Relaxed structures: Fm-3m CeO2(111) on F-43m GaAs(111)A

4 cells of CeO2(111) on 4 of GaAs(111)A, with [1-10] along [10-1]; the film is strained by +4.2% and +4.2% in the plane and −4.2% along its normal. The learned potential PET-MAD placed the film on the substrate, for up to three pairs of terminations. DFT then relaxed up to 6 Å on each side of the interface, with the rest of the substrate held and the rest of the film rigid, and the same atoms of each slab alone.

The interface (28 As, 24 Ce, 28 Ga and 48 O atoms), relaxed in r2SCAN+rVV10:
128
Lattice="7.9899 0 0 3.9949 6.9194 0 0 0 53.76" pbc="T T F"
Ga 7.988 0.003 7.081
As 3.997 2.302 7.946
As 7.989 2.205 8.372
As 5.909 5.815 8.361
As 10.079 5.814 8.367
Ga 3.997 0.145 9.029
Ga 2.13 3.381 9.024
Ga 5.86 3.387 9.028
Ga 4.004 6.919 9.589
As 5.996 3.461 11.557
As 9.984 3.462 11.554
As 7.991 6.913 11.556
As 3.994 6.918 11.892
Ga 1.998 1.153 12.445
Ga 5.992 1.153 12.445
Ga 3.995 4.613 12.445
Ga 7.99 4.613 12.445
As 1.998 1.153 14.892
As 5.992 1.153 14.892
As 3.995 4.613 14.892
As 7.99 4.613 14.892
Ga 3.995 2.307 15.707
Ga 7.99 2.307 15.707
Ga 5.992 5.766 15.707
Ga 9.987 5.766 15.707
As 3.995 2.307 18.154
As 7.99 2.307 18.154
As 5.992 5.766 18.154
As 9.987 5.766 18.154
Ga 0 0 18.969
Ga 3.995 0 18.969
Ga 1.998 3.46 18.969
Ga 5.992 3.46 18.969
As 0 0 21.415
As 3.995 0 21.415
As 1.998 3.46 21.415
As 5.992 3.46 21.415
Ga 1.998 1.153 22.231
Ga 5.992 1.153 22.231
Ga 3.995 4.613 22.231
Ga 7.99 4.613 22.231
As 1.987 1.147 24.661
As 6.002 1.146 24.664
As 3.994 4.625 24.664
As 8 4.619 24.695
Ga 3.993 2.305 25.421
Ga 7.986 2.303 25.514
Ga 5.987 5.764 25.515
Ga 9.994 5.77 25.544
As 7.996 2.084 27.94
As 3.981 2.298 27.858
As 5.803 5.882 27.94
As 10.263 5.924 27.964
Ga 6.051 3.492 28.466
Ga 9.886 3.544 28.457
Ga 8.013 6.788 28.456
O 6.003 3.464 30.365
O 9.982 3.471 30.364
O 7.998 6.906 30.364
O 0.011 0.004 30.733
Ce 7.996 2.247 31.169
Ce 3.996 2.305 31.189
Ce 5.947 5.797 31.17
Ce 10.047 5.798 31.165
O 2.075 1.196 31.874
O 5.927 1.195 31.874
O 4 4.532 31.875
O 7.99 4.611 31.894
O 3.999 2.307 33.408
O 7.996 2.275 33.359
O 5.97 5.783 33.36
O 10.018 5.782 33.357
Ce 5.993 1.155 34.15
Ce 3.999 4.609 34.15
Ce 7.994 4.613 34.124
Ce 2.006 1.155 34.151
O 0.004 0 34.878
O 6.006 3.465 34.855
O 9.982 3.465 34.856
O 7.994 6.909 34.856
O 2.002 1.153 36.396
O 5.997 1.153 36.396
O 3.999 4.613 36.396
O 7.994 4.613 36.396
Ce 0.004 0 37.131
Ce 3.999 0 37.131
Ce 2.002 3.46 37.131
Ce 5.997 3.46 37.131
O 3.999 2.306 37.868
O 7.994 2.306 37.868
O 5.997 5.766 37.868
O 9.992 5.766 37.868
O 0.004 0 39.394
O 3.999 0 39.394
O 2.002 3.459 39.394
O 5.997 3.459 39.394
Ce 3.999 2.307 40.129
Ce 7.994 2.307 40.129
Ce 5.997 5.766 40.129
Ce 9.992 5.766 40.129
O 2.002 1.153 40.865
O 5.997 1.153 40.865
O 3.999 4.613 40.865
O 7.994 4.613 40.865
O 4 2.306 42.386
O 7.995 2.306 42.386
O 5.997 5.765 42.386
O 9.992 5.765 42.386
Ce 1.999 1.155 43.116
Ce 5.994 1.155 43.116
Ce 3.996 4.615 43.116
Ce 7.991 4.615 43.116
O 0.007 -0.001 43.862
O 4.002 -0.001 43.862
O 2.005 3.459 43.862
O 6 3.459 43.862
O 2.004 1.154 45.313
O 5.999 1.154 45.313
O 4.002 4.613 45.313
O 7.997 4.613 45.313
Ce 2.004 3.457 46.076
Ce 5.999 3.457 46.076
Ce 4.001 6.917 46.076
Ce 7.996 6.917 46.076
O 4.003 2.307 46.718
O 7.998 2.307 46.718
O 6.001 5.767 46.718
O 9.996 5.767 46.718

The strained slab of Fm-3m CeO2(111) alone (24 Ce and 48 O atoms), relaxed in r2SCAN+rVV10:
72
Lattice="7.9899 0 0 3.9949 6.9194 0 0 0 30.24" pbc="T T F"
O 0.052 0.048 7.019
O 2.021 3.36 7.013
O 5.86 3.562 7.007
O 8.082 6.867 7.027
Ce 8.092 2.238 7.708
Ce 3.99 2.368 7.687
Ce 5.958 5.714 7.689
Ce 9.918 5.825 7.706
O 6.025 1.186 8.431
O 7.999 4.566 8.43
O 2.03 1.124 8.451
O 3.932 4.651 8.457
O 4.006 2.323 9.91
O 8.025 2.283 9.915
O 5.991 5.737 9.909
O 9.945 5.798 9.911
Ce 2.018 1.139 10.679
Ce 5.995 1.167 10.667
Ce 3.983 4.62 10.676
Ce 7.986 4.602 10.666
O 3.983 0.006 11.411
O 2.003 3.466 11.408
O 6.004 3.451 11.408
O 3.995 6.91 11.408
O 1.999 1.152 12.932
O 5.994 1.152 12.932
O 3.997 4.612 12.932
O 7.992 4.612 12.932
Ce 1.999 3.458 13.667
Ce 5.994 3.458 13.667
Ce 3.996 6.918 13.667
Ce 7.991 6.918 13.667
O 3.997 2.305 14.404
O 7.992 2.305 14.404
O 5.994 5.764 14.404
O 9.989 5.764 14.404
O 1.999 3.458 15.929
O 5.994 3.458 15.929
O 3.997 6.918 15.929
O 7.992 6.918 15.929
Ce 3.996 2.305 16.665
Ce 7.991 2.305 16.665
Ce 5.994 5.765 16.665
Ce 9.989 5.765 16.665
O 1.999 1.152 17.401
O 5.994 1.152 17.401
O 3.997 4.611 17.401
O 7.992 4.611 17.401
O 3.997 2.304 18.922
O 7.992 2.304 18.922
O 5.995 5.764 18.922
O 9.99 5.764 18.922
Ce 1.996 1.154 19.652
Ce 5.991 1.154 19.652
Ce 3.993 4.614 19.652
Ce 7.988 4.614 19.652
O 2.002 3.458 20.398
O 5.997 3.458 20.398
O 3.999 6.918 20.398
O 7.994 6.918 20.398
O 2.002 1.152 21.849
O 5.996 1.152 21.849
O 3.999 4.612 21.849
O 7.994 4.612 21.849
Ce 2.001 3.455 22.612
Ce 5.996 3.455 22.612
Ce 3.998 6.915 22.612
Ce 7.993 6.915 22.612
O 4 2.306 23.254
O 7.995 2.306 23.254
O 5.998 5.765 23.254
O 9.993 5.765 23.254

The interface (28 As, 24 Ce, 28 Ga and 48 O atoms), relaxed in r2SCAN+rVV10:
128
Lattice="7.9899 0 0 3.9949 6.9194 0 0 0 53.76" pbc="T T F"
As 4.051 2.331 7.141
As 7.944 2.33 7.143
As 5.997 5.704 7.138
Ga 0.418 0.232 8.239
Ga 3.59 0.231 8.236
Ga 2.004 2.982 8.236
Ga 5.997 3.459 8.218
As 9.989 3.481 10.646
As 8.008 6.909 10.649
As 11.969 6.908 10.649
As 5.994 3.458 10.671
Ga 1.998 1.155 11.473
Ga 5.993 1.17 11.47
Ga 4.011 4.605 11.47
Ga 7.975 4.605 11.47
As 1.998 1.153 13.927
As 5.992 1.153 13.927
As 3.995 4.613 13.927
As 7.99 4.613 13.927
Ga 3.995 2.307 14.743
Ga 7.99 2.307 14.743
Ga 5.992 5.766 14.743
Ga 9.987 5.766 14.743
As 3.995 2.307 17.189
As 7.99 2.307 17.189
As 5.992 5.766 17.189
As 9.987 5.766 17.189
Ga 0 0 18.004
Ga 3.995 0 18.004
Ga 1.998 3.46 18.004
Ga 5.992 3.46 18.004
As 0 0 20.451
As 3.995 0 20.451
As 1.998 3.46 20.451
As 5.992 3.46 20.451
Ga 1.998 1.153 21.266
Ga 5.992 1.153 21.266
Ga 3.995 4.613 21.266
Ga 7.99 4.613 21.266
As 1.998 1.153 23.713
As 5.992 1.153 23.713
As 3.995 4.613 23.713
As 7.99 4.613 23.713
Ga 7.991 2.339 24.486
Ga 6.021 5.751 24.486
Ga 9.963 5.752 24.513
Ga 3.993 2.306 24.612
As 7.959 2.351 26.906
As 6.013 5.728 26.905
As 9.791 5.648 26.97
As 4 2.308 27.165
Ga 11.816 6.831 27.286
Ga 1.963 3.399 28.02
Ga 6.022 3.484 27.977
Ga 7.93 6.916 28.02
As 0.908 0.499 29.265
O 6.178 3.56 29.838
O 9.992 3.641 29.873
O 8.162 6.827 29.872
O 0.075 0.044 30.833
Ce 10.048 5.795 31.033
Ce 4.067 2.34 31.078
Ce 8.038 2.442 31.122
Ce 6.139 5.721 31.129
O 5.951 1.317 31.685
O 4.123 4.487 31.681
O 8.085 4.661 31.745
O 2.235 1.281 31.76
O 10.096 5.82 33.191
O 4.092 2.358 33.335
O 8.074 2.361 33.265
O 6.086 5.798 33.27
Ce 2.105 1.208 34.072
Ce 6.071 1.207 34.071
Ce 4.086 4.643 34.072
Ce 8.096 4.666 34.116
O 0.088 0.044 34.765
O 4.102 0.026 34.769
O 2.079 3.528 34.771
O 6.102 3.514 34.779
O 2.094 1.201 36.327
O 6.089 1.201 36.327
O 4.091 4.661 36.327
O 8.086 4.661 36.327
Ce 0.096 0.048 37.062
Ce 4.091 0.048 37.062
Ce 2.094 3.508 37.062
Ce 6.088 3.508 37.062
O 4.091 2.354 37.798
O 8.086 2.354 37.798
O 6.089 5.814 37.798
O 10.084 5.814 37.798
O 0.096 0.048 39.324
O 4.091 0.048 39.324
O 2.094 3.507 39.324
O 6.089 3.507 39.324
Ce 4.091 2.355 40.059
Ce 8.086 2.355 40.059
Ce 6.088 5.814 40.059
Ce 10.083 5.814 40.059
O 2.094 1.201 40.796
O 6.089 1.201 40.796
O 4.091 4.661 40.796
O 8.086 4.661 40.796
O 4.092 2.354 42.317
O 8.087 2.354 42.317
O 6.089 5.813 42.317
O 10.084 5.813 42.317
Ce 2.09 1.203 43.047
Ce 6.085 1.203 43.047
Ce 4.088 4.663 43.047
Ce 8.083 4.663 43.047
O 0.099 0.047 43.793
O 4.094 0.047 43.793
O 2.097 3.507 43.793
O 6.091 3.507 43.793
O 2.096 1.202 45.244
O 6.091 1.202 45.244
O 4.094 4.661 45.244
O 8.088 4.661 45.244
Ce 0.098 0.045 46.006
Ce 4.093 0.045 46.006
Ce 2.095 3.505 46.006
Ce 6.09 3.505 46.006
O 4.095 2.355 46.648
O 8.09 2.355 46.648
O 6.093 5.815 46.648
O 10.088 5.815 46.648
